Relaxed structures from a DFT study of O on C's site at the 90° Shockley partial in C (Fd-3m)

They can include metastable forms and reference structures, such as a clean host or a free molecule. Learned potentials proposed many of the starting structures, and made any amorphous part.

The defect in the dipole's cell (C575O), relaxed in r2SCAN:
576
Lattice="12.3639 -12.4029 0.0097 13.8274 12.4029 -0.0127 0 0 10.0687" pbc="T T T"
C 12.935 -10.57 0.012
C 14.343 -10.036 0.015
C 9.913 -8.519 0.012
C 14.28 -8.492 0.011
C 11.364 -7.989 0.012
C 15.702 -7.96 0.008
C 11.343 -6.434 0.009
C 15.689 -6.434 0.007
C 12.801 -5.923 0.008
C 12.82 -4.377 0.008
C 17.146 -4.41 0.007
C 14.285 -3.873 0.006
C 18.593 -3.926 0.018
C 5.399 -3.841 0.002
C 9.899 -3.835 0.005
C 18.627 -2.399 0.028
C 9.961 -2.283 0.007
C 14.352 -2.33 0.004
C 2.362 -1.815 0.015
C 11.478 -1.787 0.006
C 2.199 -0.247 0.031
C 11.629 -0.242 0.017
C 0.714 0.262 0.013
C 4.982 0.319 0.045
C 13.114 0.261 0.003
C 22.488 1.706 0.001
C 13.251 1.806 0.005
C 4.836 1.894 0.006
C 8.998 1.931 0.018
C 19.224 2.215 0.047
C 14.738 2.312 0.001
C 10.431 2.378 0.007
C 19.264 3.813 0.029
C 10.486 3.903 0.005
C 14.814 3.858 0.003
C 11.933 4.395 0.003
C 16.299 4.364 0.003
C 20.754 4.391 0.011
C 7.638 5.948 -0.002
C 11.956 5.926 0.002
C 16.317 5.922 0.002
C 9.08 6.437 0.011
C 13.401 6.439 0
C 17.787 6.445 0.004
C 9.076 7.946 0.024
C 13.385 7.979 -0.002
C 17.767 8.012 -0.002
C 10.503 8.46 -0.003
C 14.823 8.503 -0.002
C 14.76 10.05 -0.003
C 20.072 -1.932 0.118
C 8.776 0.449 0.174
C 20.394 -0.446 0.415
C 7.274 0.46 0.843
C 21.904 -0.449 1.091
C 6.947 1.946 1.139
C 7.662 -3.806 1.234
C 7.674 -2.228 1.203
C 9.265 -1.736 1.249
C 18.058 -0.36 1.234
C 15.288 0.239 1.241
C 24.756 0.232 1.245
O 21.825 2.02 1.223
C 8.327 2.477 1.249
C 5.482 4.46 1.231
C 10.784 -10.596 1.265
C 12.194 -10.054 1.27
C 12.112 -8.504 1.269
C 16.426 -8.469 1.261
C 9.148 -7.984 1.269
C 13.546 -7.981 1.269
C 9.15 -6.414 1.265
C 13.526 -6.439 1.267
C 17.842 -6.438 1.255
C 19.285 -5.955 1.265
C 6.172 -5.92 1.27
C 10.612 -5.906 1.267
C 14.97 -5.925 1.266
C 19.29 -4.457 1.277
C 10.625 -4.353 1.267
C 14.99 -4.393 1.265
C 6.166 -4.337 1.26
C 20.721 -3.968 1.313
C 12.106 -3.854 1.267
C 16.439 -3.898 1.264
C 16.494 -2.367 1.262
C 3.131 -2.32 1.275
C 12.173 -2.31 1.268
C 17.936 -1.896 1.269
C 22.118 -1.947 1.259
C 4.59 -1.758 1.283
C 13.661 -1.807 1.263
C 13.795 -0.263 1.256
C 4.438 -0.197 1.343
C 9.517 -0.187 1.312
C 2.895 0.293 1.303
C 10.974 0.284 1.283
C 19.589 1.598 1.348
C 11.101 1.833 1.269
C 15.437 1.784 1.255
C 2.717 1.856 1.268
C 12.564 2.33 1.266
C 16.956 2.276 1.258
C 4.104 2.405 1.259
C 17.024 3.835 1.261
C 12.635 3.871 1.263
C 8.347 3.961 1.258
C 21.493 4.122 1.264
C 18.523 4.341 1.276
C 9.785 4.426 1.263
C 14.101 4.379 1.261
C 9.8 5.937 1.268
C 14.125 5.924 1.26
C 18.529 5.929 1.265
C 11.237 6.439 1.262
C 15.586 6.441 1.26
C 11.226 7.964 1.261
C 15.566 7.994 1.258
C 12.652 8.487 1.257
C 17.021 8.528 1.258
C 12.597 10.024 1.251
C 14.008 10.562 1.253
C 13.863 12.131 1.253
C 20.717 -2.471 1.351
C 19.481 0.127 1.467
C 7.371 -0.156 2.317
C 6.207 2.472 2.435
C 12.937 -10.57 2.531
C 14.343 -10.035 2.534
C 9.906 -8.524 2.522
C 14.279 -8.493 2.528
C 11.362 -7.993 2.524
C 15.702 -7.967 2.524
C 6.905 -6.427 2.543
C 11.341 -6.437 2.525
C 15.687 -6.442 2.523
C 8.394 -5.906 2.524
C 12.8 -5.924 2.526
C 17.123 -5.939 2.518
C 12.82 -4.379 2.525
C 17.135 -4.429 2.523
C 8.397 -4.329 2.513
C 18.574 -3.965 2.528
C 14.284 -3.874 2.524
C 5.431 -3.811 2.525
C 9.894 -3.828 2.526
C 18.589 -2.482 2.538
C 22.828 -2.41 2.525
C 9.945 -2.273 2.531
C 14.35 -2.332 2.522
C 5.39 -2.216 2.516
C 2.354 -1.817 2.528
C 11.472 -1.783 2.532
C 15.811 -1.838 2.519
C 7.021 -1.694 2.451
C 15.933 -0.29 2.507
C 24.056 -0.314 2.483
C 2.193 -0.247 2.538
C 11.622 -0.241 2.547
C 17.384 0.177 2.481
C 22.533 0.163 2.451
C 0.718 0.262 2.521
C 13.117 0.262 2.531
C 22.439 1.701 2.469
C 13.253 1.806 2.524
C 4.811 1.944 2.525
C 8.966 1.88 2.517
C 14.741 2.311 2.521
C 23.839 2.313 2.507
C 10.416 2.355 2.525
C 19.255 3.814 2.543
C 10.478 3.892 2.522
C 14.815 3.859 2.52
C 6.203 3.968 2.472
C 11.929 4.389 2.521
C 16.301 4.365 2.52
C 20.752 4.389 2.522
C 7.633 4.456 2.509
C 11.953 5.922 2.52
C 16.32 5.926 2.518
C 7.639 5.955 2.52
C 9.082 6.437 2.531
C 13.4 6.436 2.519
C 17.794 6.452 2.521
C 9.079 7.942 2.545
C 13.384 7.977 2.516
C 17.777 8.029 2.516
C 10.501 8.465 2.524
C 14.821 8.502 2.515
C 14.756 10.048 2.513
C 11.859 10.535 2.507
C 19.971 -1.948 2.647
C 8.823 0.32 2.553
C 17.611 1.737 2.556
C 19.198 2.223 2.589
C 5.031 0.447 2.697
C 19.632 -0.465 2.942
C 6.522 0.456 3.376
C 18.136 -0.454 3.617
C 21.952 -0.329 3.737
C 6.85 1.935 3.671
C 21.582 2.292 3.732
C 10.761 -10.593 3.782
C 12.183 -10.054 3.788
C 12.108 -8.506 3.785
C 16.424 -8.463 3.788
C 9.159 -8.009 3.781
C 13.544 -7.982 3.786
C 9.137 -6.438 3.78
C 13.525 -6.441 3.785
C 17.844 -6.438 3.775
C 6.173 -5.92 3.793
C 10.607 -5.919 3.783
C 14.969 -5.928 3.783
C 19.285 -5.949 3.788
C 10.622 -4.362 3.783
C 14.988 -4.397 3.783
C 19.291 -4.447 3.797
C 6.166 -4.339 3.785
C 20.725 -3.958 3.819
C 12.105 -3.858 3.784
C 16.434 -3.905 3.782
C 7.657 -3.807 3.772
C 16.486 -2.382 3.781
C 3.121 -2.329 3.781
C 12.175 -2.313 3.785
C 7.667 -2.225 3.753
C 17.919 -1.936 3.77
C 22.092 -1.9 3.778
C 4.558 -1.759 3.779
C 13.663 -1.808 3.782
C 9.225 -1.737 3.81
C 13.798 -0.262 3.785
C 4.289 -0.19 3.841
C 15.281 0.24 3.773
C 24.745 0.239 3.753
C 2.844 0.287 3.806
C 10.924 0.29 3.819
C 20.125 1.718 3.834
C 11.092 1.833 3.789
C 15.428 1.787 3.786
C 2.712 1.859 3.786
C 12.562 2.328 3.782
C 16.936 2.285 3.789
C 4.103 2.42 3.786
C 8.292 2.396 3.759
C 17.019 3.841 3.782
C 8.33 3.925 3.767
C 12.635 3.871 3.78
C 21.527 3.852 3.759
C 18.522 4.348 3.79
C 9.776 4.409 3.779
C 14.102 4.378 3.779
C 5.485 4.456 3.752
C 9.794 5.927 3.784
C 14.125 5.923 3.777
C 18.528 5.93 3.783
C 11.236 6.432 3.778
C 15.585 6.439 3.777
C 11.225 7.957 3.777
C 15.565 7.991 3.774
C 12.651 8.488 3.774
C 17.016 8.524 3.774
C 12.596 10.029 3.769
C 14.008 10.564 3.77
C 13.865 12.134 3.761
C 20.715 -2.453 3.851
C 9.37 -0.192 3.858
C 20.495 0.176 3.975
C 6.429 -0.175 4.831
C 12.929 -10.569 5.05
C 9.91 -8.524 5.043
C 14.279 -8.492 5.046
C 11.362 -7.992 5.044
C 15.702 -7.96 5.043
C 6.919 -6.46 5.045
C 11.34 -6.439 5.043
C 15.689 -6.434 5.042
C 8.394 -5.925 5.037
C 12.799 -5.924 5.043
C 17.13 -5.928 5.036
C 12.819 -4.379 5.043
C 17.147 -4.409 5.042
C 8.401 -4.346 5.028
C 14.285 -3.872 5.041
C 5.4 -3.842 5.04
C 9.897 -3.84 5.04
C 22.826 -2.423 5.033
C 5.342 -2.288 5.03
C 9.96 -2.286 5.043
C 14.354 -2.329 5.04
C 2.361 -1.814 5.05
C 11.477 -1.788 5.042
C 15.825 -1.835 5.034
C 6.797 -1.72 4.963
C 15.991 -0.292 5.005
C 24.091 -0.291 5.011
C 17.547 0.191 4.965
C 22.642 0.186 4.974
C 0.711 0.263 5.049
C 13.113 0.26 5.04
C 17.691 1.737 5.012
C 13.25 1.806 5.042
C 22.373 1.758 5.017
C 4.836 1.894 5.041
C 14.737 2.312 5.04
C 23.811 2.328 5.03
C 10.43 2.378 5.041
C 6.209 2.452 4.967
C 19.268 3.813 5.047
C 10.486 3.903 5.04
C 14.814 3.858 5.039
C 6.199 3.957 5.001
C 20.757 4.347 5.033
C 7.632 4.446 5.024
C 11.933 4.395 5.038
C 16.301 4.364 5.039
C 7.639 5.948 5.032
C 11.955 5.926 5.037
C 16.318 5.921 5.038
C 9.08 6.437 5.046
C 13.401 6.439 5.036
C 17.788 6.443 5.039
C 13.384 7.98 5.033
C 17.768 8.011 5.034
C 10.502 8.461 5.032
C 14.822 8.504 5.033
C 14.758 10.051 5.032
C 11.857 10.539 5.022
C 14.34 -10.036 5.051
C 18.594 -3.925 5.053
C 18.63 -2.397 5.062
C 20.074 -1.933 5.149
C 2.198 -0.247 5.067
C 11.628 -0.243 5.052
C 4.982 0.319 5.08
C 8.998 1.931 5.052
C 19.26 2.23 5.064
C 9.076 7.946 5.058
C 8.776 0.449 5.208
C 20.404 -0.453 5.44
C 7.274 0.461 5.877
C 21.899 -0.446 6.12
C 7.674 -2.23 6.238
C 6.947 1.946 6.173
C 10.75 -10.589 6.3
C 12.178 -10.052 6.304
C 12.108 -8.505 6.303
C 16.426 -8.468 6.295
C 9.148 -8.028 6.303
C 13.545 -7.981 6.303
C 9.129 -6.45 6.299
C 13.526 -6.439 6.301
C 17.843 -6.438 6.289
C 19.285 -5.955 6.3
C 6.18 -5.939 6.305
C 10.603 -5.925 6.302
C 14.971 -5.924 6.3
C 19.291 -4.456 6.311
C 10.618 -4.364 6.301
C 14.992 -4.39 6.299
C 6.17 -4.344 6.294
C 20.722 -3.967 6.348
C 12.103 -3.859 6.302
C 16.444 -3.893 6.299
C 7.662 -3.811 6.268
C 16.504 -2.356 6.296
C 3.13 -2.32 6.309
C 12.171 -2.313 6.303
C 17.956 -1.88 6.304
C 22.118 -1.944 6.293
C 4.589 -1.757 6.317
C 13.661 -1.808 6.298
C 9.264 -1.738 6.284
C 13.797 -0.263 6.291
C 18.098 -0.32 6.268
C 9.516 -0.188 6.346
C 15.294 0.24 6.276
C 24.741 0.242 6.28
C 2.895 0.294 6.337
C 10.973 0.284 6.318
C 11.1 1.833 6.304
C 15.445 1.783 6.29
C 2.717 1.856 6.302
C 21.534 2.219 6.301
C 12.563 2.329 6.3
C 16.978 2.275 6.292
C 4.104 2.405 6.293
C 8.327 2.477 6.283
C 17.032 3.834 6.296
C 21.494 3.816 6.295
C 12.635 3.872 6.297
C 8.347 3.962 6.293
C 18.531 4.337 6.309
C 9.785 4.427 6.297
C 14.102 4.379 6.296
C 5.483 4.46 6.265
C 9.8 5.937 6.302
C 14.125 5.924 6.295
C 18.534 5.922 6.299
C 11.237 6.44 6.296
C 15.586 6.44 6.294
C 11.225 7.965 6.295
C 15.566 7.994 6.292
C 12.65 8.49 6.291
C 17.02 8.528 6.293
C 12.592 10.031 6.285
C 14.003 10.565 6.288
C 13.857 12.136 6.287
C 20.718 -2.47 6.385
C 4.437 -0.197 6.377
C 19.904 1.698 6.37
C 19.553 0.159 6.503
C 7.371 -0.156 7.351
C 8.396 -4.336 7.545
C 5.39 -2.216 7.548
C 7.021 -1.694 7.484
C 15.944 -0.285 7.537
C 24.042 -0.298 7.514
C 17.403 0.187 7.51
C 22.494 0.194 7.477
C 22.344 1.757 7.545
C 23.804 2.319 7.544
C 6.207 2.472 7.469
C 6.203 3.968 7.506
C 7.633 4.456 7.543
C 13.383 7.978 7.549
C 17.778 8.027 7.549
C 14.82 8.502 7.549
C 14.755 10.049 7.546
C 11.852 10.543 7.54
C 12.934 -10.568 7.561
C 14.342 -10.034 7.565
C 9.907 -8.528 7.561
C 14.279 -8.493 7.561
C 11.361 -7.995 7.561
C 15.702 -7.967 7.558
C 6.919 -6.462 7.564
C 11.339 -6.441 7.56
C 15.688 -6.441 7.557
C 8.392 -5.922 7.555
C 12.799 -5.925 7.559
C 17.124 -5.937 7.552
C 12.819 -4.38 7.559
C 17.138 -4.427 7.557
C 18.577 -3.961 7.562
C 14.285 -3.873 7.557
C 5.432 -3.812 7.556
C 9.892 -3.834 7.559
C 18.595 -2.476 7.572
C 22.826 -2.408 7.559
C 9.944 -2.275 7.564
C 14.353 -2.331 7.555
C 2.353 -1.817 7.562
C 11.471 -1.784 7.566
C 15.817 -1.834 7.551
C 2.192 -0.246 7.57
C 11.622 -0.242 7.58
C 0.716 0.263 7.553
C 8.823 0.32 7.587
C 13.117 0.261 7.564
C 17.655 1.736 7.574
C 13.254 1.806 7.557
C 4.811 1.944 7.559
C 8.966 1.88 7.551
C 19.256 2.233 7.625
C 14.743 2.311 7.551
C 10.415 2.355 7.559
C 19.265 3.811 7.592
C 10.477 3.892 7.556
C 14.817 3.858 7.553
C 20.758 4.343 7.567
C 11.929 4.389 7.555
C 16.304 4.364 7.554
C 11.953 5.923 7.554
C 16.321 5.924 7.551
C 7.639 5.955 7.555
C 9.082 6.438 7.565
C 13.4 6.437 7.552
C 17.796 6.449 7.554
C 9.079 7.943 7.579
C 10.501 8.466 7.558
C 19.977 -1.944 7.683
C 5.031 0.447 7.731
C 19.652 -0.457 7.982
C 6.522 0.456 8.41
C 18.141 -0.45 8.649
C 6.85 1.935 8.705
C 10.767 -10.593 8.808
C 12.186 -10.054 8.815
C 12.109 -8.505 8.82
C 16.425 -8.463 8.822
C 9.161 -8.008 8.824
C 13.545 -7.982 8.82
C 9.138 -6.438 8.816
C 13.525 -6.44 8.818
C 17.844 -6.438 8.809
C 6.173 -5.921 8.814
C 10.607 -5.919 8.817
C 14.969 -5.927 8.817
C 19.286 -5.948 8.822
C 10.622 -4.362 8.816
C 14.989 -4.397 8.816
C 19.292 -4.446 8.831
C 6.166 -4.34 8.808
C 12.106 -3.858 8.817
C 16.436 -3.904 8.815
C 7.658 -3.808 8.802
C 16.488 -2.38 8.814
C 3.121 -2.329 8.814
C 12.175 -2.313 8.818
C 7.667 -2.225 8.785
C 17.922 -1.933 8.803
C 22.093 -1.9 8.812
C 4.558 -1.759 8.812
C 13.663 -1.807 8.814
C 9.225 -1.737 8.843
C 13.799 -0.262 8.816
C 21.951 -0.329 8.773
C 15.283 0.241 8.802
C 24.746 0.238 8.783
C 2.844 0.287 8.839
C 11.092 1.833 8.822
C 15.432 1.787 8.81
C 2.712 1.86 8.818
C 12.563 2.328 8.815
C 16.944 2.284 8.808
C 4.103 2.42 8.819
C 8.292 2.396 8.793
C 17.022 3.84 8.815
C 8.33 3.925 8.802
C 12.635 3.871 8.813
C 21.531 3.851 8.836
C 18.525 4.345 8.832
C 9.776 4.409 8.813
C 14.102 4.377 8.812
C 5.485 4.456 8.786
C 9.794 5.927 8.818
C 14.125 5.922 8.81
C 18.53 5.929 8.816
C 11.236 6.432 8.812
C 15.585 6.438 8.81
C 11.225 7.957 8.81
C 15.565 7.991 8.807
C 12.651 8.487 8.806
C 17.016 8.523 8.806
C 12.596 10.029 8.801
C 14.009 10.564 8.802
C 13.866 12.133 8.791
C 20.725 -3.957 8.854
C 20.716 -2.452 8.888
C 4.289 -0.19 8.874
C 9.37 -0.192 8.891
C 10.924 0.29 8.852
C 20.137 1.715 8.923
C 21.594 2.29 8.871
C 20.5 0.175 9.034
C 6.429 -0.175 9.864
C 6.797 -1.72 9.996
C 15.984 -0.295 10.035
C 24.106 -0.31 10.044
C 17.53 0.183 9.997
C 22.671 0.159 10.003
C 17.66 1.735 10.034
C 6.209 2.452 10.001
C 6.199 3.957 10.035
C 6.907 -6.427 10.065
C 8.396 -5.909 10.068
C 17.13 -5.929 10.07
C 8.402 -4.338 10.06
C 22.828 -2.426 10.067
C 5.342 -2.288 10.061
C 15.821 -1.837 10.066
C 23.86 2.323 10.06
C 7.632 4.445 10.058
C 11.864 10.53 10.057
